Relaxed structures: Sr3Fe on amorphous ZrO2

The learned potential PET-MAD made the oxide and the electrode by melting and quenching. DFT then relaxed the atoms toward forces of 0.1 eV/Å.

A periodic stack of oxide and electrode (Fe7O84Sr20Zr42), relaxed in r2SCAN:
153
Lattice="10.5 0 0 0 10.5 0 0 0 25.0052" pbc="T T T"
O 4.584 10.43 0.046
Zr 3.979 8.496 0.094
O 0.595 0.796 0.235
Zr 7.673 2.794 0.18
O 8.995 4.444 0.168
Zr 1.432 5.856 0.309
Zr 1.88 2.43 0.524
O 5.748 2.036 0.647
O 6.705 8.682 0.641
O 8.213 0.806 0.723
O 6.47 4.544 0.794
O 4.836 6.603 0.874
O 2.422 7.44 1.095
O 7.972 6.683 1.28
Zr 4.712 3.942 1.51
O 2.399 4.463 1.612
O 3.224 1.474 1.734
O 9.335 9.21 1.748
Zr 5.083 0.546 2.018
Zr 9.819 0.887 1.962
O 0.195 5.937 2.026
O 8.597 2.89 2.156
Zr 8.844 5.076 2.163
O 4.221 9.029 2.176
O 0.818 2.295 2.371
Zr 7.571 8.351 2.546
Zr 3.906 7.059 2.817
O 5.281 2.58 2.946
Zr 0.196 8.148 3.239
O 6.533 10.056 3.213
O 4.374 5.086 3.278
O 0.761 10.258 3.304
O 5.982 7.391 3.469
Zr 2.278 1.235 3.588
Zr 1.489 4.735 3.644
O 1.928 6.886 3.643
O 7.412 4.69 3.707
O 8.8 7.141 3.745
O 8.92 0.912 3.809
O 4.075 0.386 4.048
O 2.71 3.129 4.136
O 10.073 4.252 4.078
Zr 8.34 2.838 4.303
Zr 5.35 9.249 4.721
Zr 4.832 3.345 4.788
O 3.901 7.872 4.856
Zr 6.765 6.103 5.029
Zr 10.172 0.304 5.3
O 6.647 2.471 5.29
O 1.627 0.915 5.602
O 1.862 5.279 5.667
Zr 1.959 7.388 5.778
O 6.831 8.131 5.803
O 5.324 5.029 5.916
Zr 9.19 7.902 5.93
O 9.339 2.203 5.992
O 8.349 5.945 6.215
O 4.049 2.409 6.426
O 5.196 10.227 6.533
Zr 3.284 0.525 6.749
Sr 10.224 4.532 6.677
O 9.123 9.831 6.689
O 2.675 9.014 7.034
O 0.306 7.326 7.059
Sr 7.284 1.101 7.169
Sr 3.71 4.439 7.731
Sr 5.112 8.215 7.987
Sr 1.354 8.537 9.016
Fe 4.006 6.55 10.46
Sr 3.561 1.272 10.555
Sr 6.9 4.502 10.593
Sr 1.173 4.761 10.551
Fe 4.291 8.672 11.046
Fe 3.89 4.839 11.54
Fe 2.639 7.465 11.877
Sr 7.118 10.47 11.918
Sr 10.219 7.487 12.834
Fe 4.208 9.63 12.845
Fe 2.732 5.779 13.025
Sr 5.696 6.911 13.177
Sr 4.554 2.966 13.815
Fe 3.022 8.216 13.801
Sr 1.412 0.11 13.983
Sr 0.362 3.99 14.059
Sr 5.178 9.929 15.729
Sr 8.408 1.648 16.057
Sr 2.767 6.809 16.675
Sr 9.583 7.315 16.799
Sr 6.353 5.035 17.093
Sr 2.557 2.724 17.576
O 7.444 0.433 17.889
O 7.587 3.117 17.867
O 4.822 6.526 18.227
O 2.303 5.016 18.355
O 8.131 8.233 18.38
Zr 6.075 1.847 18.62
O 4.771 3.593 18.632
O 9.101 5.578 18.597
O 0.782 7.306 18.622
O 4.928 0.21 19.118
O 0.175 10.313 19.19
O 0.108 3.534 19.347
Zr 4.669 8.575 19.293
Zr 8.616 10.032 19.341
Zr 3.973 5.266 19.535
Zr 8.521 3.709 19.558
Zr 0.704 5.48 19.613
O 2.442 1.923 19.784
Zr 1.505 8.861 19.839
Zr 8.07 6.891 19.913
O 9.02 1.64 19.978
O 3.203 7.334 20.028
O 6.948 5.112 20.05
Zr 0.552 1.666 20.535
O 6.587 2.485 20.456
O 6.32 7.877 20.457
Zr 3.673 0.558 20.737
O 9.127 8.432 20.79
O 7.311 10.375 20.823
O 2.19 5.212 21.029
O 9.652 5.853 21.213
O 1.819 10.494 21.362
O 4.608 5.523 21.542
O 1.241 7.838 21.645
O 8.44 3.578 21.661
Zr 6.152 4.147 21.825
Zr 8.077 1.482 22.008
O 0.786 3.203 21.991
O 10.066 0.69 22.14
O 4.226 2.939 22.061
Zr 3.252 7.22 22.134
Zr 6.231 9.096 22.146
O 4.93 0.254 22.32
Zr 9.868 7.552 22.508
Zr 2.609 3.975 22.695
O 6.531 2.562 23.245
Zr 9.769 4.205 23.175
O 6.968 5.299 23.212
O 7.36 0.001 23.337
O 7.848 7.875 23.343
O 5.061 7.78 23.409
Zr 1.167 10.411 23.387
O 2.747 5.879 23.632
O 2.601 8.89 23.632
O 2.524 1.496 23.679
Zr 4.726 1.643 23.839
O 9.043 2.397 23.752
O 10.439 6.149 23.849
O 10.199 9.038 23.899
O 1.112 3.924 24.343
O 3.757 3.404 24.686
Zr 8.346 9.485 24.725
Zr 6.599 6.513 24.765

A periodic stack of oxide and electrode (Fe7O84Sr20Zr42), relaxed in r2SCAN:
153
Lattice="10.5 0 0 0 10.5 0 0 0 24.964" pbc="T T T"
Zr 3.198 3.819 0.015
O 4.745 2.576 0.078
Zr 3.742 7.5 0.347
Zr 9.09 9.124 0.346
Zr 7.276 5.808 0.429
O 2.8 0.53 0.643
O 5.016 9.137 0.604
Zr 10.083 4.074 0.698
O 8.748 2.348 0.786
O 5.309 6.342 0.843
O 1.412 2.793 0.927
O 7.54 7.881 1.14
O 2.006 8.349 1.055
O 0.17 0.068 1.202
Zr 6.632 2.358 1.172
O 1.086 5.156 1.458
O 6.438 4.259 1.691
O 10.012 7.895 1.693
O 5.445 0.857 1.824
O 8.822 5.359 1.879
O 8.133 10.259 1.901
O 3.566 4.195 2.018
Zr 2.013 10.04 2.232
Zr 6.232 9.507 2.254
Zr 1.187 6.866 2.432
Zr 9.556 1.299 2.562
O 3.453 7.043 2.588
O 10.052 3.306 2.783
Zr 5.091 5.63 2.8
Zr 1.83 3.449 3.048
Zr 8.409 7.195 3.024
O 7.575 2.117 3.146
O 1.227 1.18 3.344
Zr 7.9 4.201 3.436
O 3.784 9.782 3.362
O 6.237 7.905 3.572
O 1.477 8.636 3.839
O 10.335 6.638 3.929
O 1.956 5.281 3.966
O 5.901 4.204 4.066
O 3.519 2.637 4.224
O 6.253 10.489 4.257
O 9.406 0.93 4.594
O 8.049 5.858 4.592
Zr 3.444 7.847 4.57
Zr 4.249 0.824 4.699
O 8.665 8.523 4.718
O 4.427 6.064 4.93
O 0.957 3.218 5.137
Zr 7.477 1.45 5.244
Zr 0.037 8.026 5.442
Zr 0.745 1.152 5.543
O 8.078 3.424 5.497
Zr 4.645 3.943 5.585
Zr 6.753 8.741 5.57
Zr 1.253 5.095 5.844
O 2.687 0.537 5.896
O 5.498 2.004 5.887
O 4.628 8.786 5.949
O 2.037 7.286 6.018
Zr 7.862 5.287 6.493
O 0.281 9.815 6.451
O 10.065 6.172 6.632
O 7.471 10.362 6.57
O 2.989 4.503 6.787
O 6.998 7.159 6.818
O 5.981 4.567 7.063
Sr 4.702 6.595 7.607
Sr 2.412 9.516 7.777
Sr 8.979 10.188 8.422
Sr 2.355 3.13 8.733
Sr 6.458 3.06 9.065
Sr 10.077 6.201 9.193
Sr 9.757 2.52 10.871
Sr 4.247 0.658 11.484
Fe 7.491 0.665 11.664
Fe 7.413 4.492 11.892
Sr 6.997 7.817 11.862
Fe 6.711 2.535 12.09
Sr 0.495 9.34 12.143
Sr 4.144 4.84 12.323
Fe 8.829 0.826 13.27
Sr 9.945 5.538 13.337
Fe 8.343 2.727 13.681
Fe 6.923 4.935 13.809
Fe 6.261 3.066 14.133
Sr 1.082 2.129 14.216
Sr 6.208 0.255 14.627
Sr 4.272 3.605 16.353
Sr 7.132 6.878 16.438
Sr 9.369 9.871 16.555
Sr 8.495 3.316 16.686
Sr 1.501 6.322 16.713
Sr 2.61 10.172 17.172
O 7.801 5.26 18.129
O 3.135 2.235 18.165
O 4.93 10.227 18.181
O 2.365 7.939 18.345
O 3.649 5.186 18.418
O 0.504 9.994 18.368
O 0.548 4.929 18.583
O 5.885 7.326 18.599
O 8.239 0.348 18.872
O 5.722 2.994 19.108
Zr 2.148 3.815 19.052
Zr 5.865 5.186 19.142
O 9.003 2.945 19.182
Zr 6.593 9.377 19.243
Zr 4.463 1.218 19.379
Zr 3.973 7.206 19.507
Zr 10.107 0.962 19.552
Zr 9.243 5.167 19.57
Zr 0.679 8.249 19.557
Zr 7.375 2.286 20.215
O 0.963 2.402 20.255
O 3.041 0.296 20.424
O 6.131 0.652 20.35
O 7.294 4.707 20.603
O 9.912 6.919 20.671
O 4.912 8.661 20.713
O 0.012 9.743 20.802
O 2.501 4.395 20.961
O 4.874 5.845 20.981
O 2.34 7.634 21.054
O 7.52 8.793 21.078
O 8.843 1.208 21.518
O 9.708 4.455 21.559
Zr 3.117 9.476 21.876
Zr 0.954 3.443 22.021
O 6.805 2.684 22.113
Zr 9.057 9.649 22.203
Zr 3.2 5.916 22.375
Zr 6.247 4.64 22.457
Zr 6.085 8.393 22.562
Zr 9.978 6.268 22.678
O 1.217 5.412 22.869
O 4.801 10.139 22.936
O 4.391 4.417 23.144
O 6.777 6.496 23.248
O 4.053 7.708 23.184
O 1.853 10.305 23.171
O 2.258 2.614 23.437
O 9.933 8.194 23.419
Zr 8.247 2.09 23.498
O 10.237 2.869 23.735
O 7.536 9.186 23.661
O 9.547 0.325 23.899
O 7.243 3.938 24.21
Zr 1.056 1.14 24.422
O 9.269 5.57 24.417
O 6.772 1.116 24.468
O 2.939 5.831 24.557
Zr 4.689 0.548 24.74
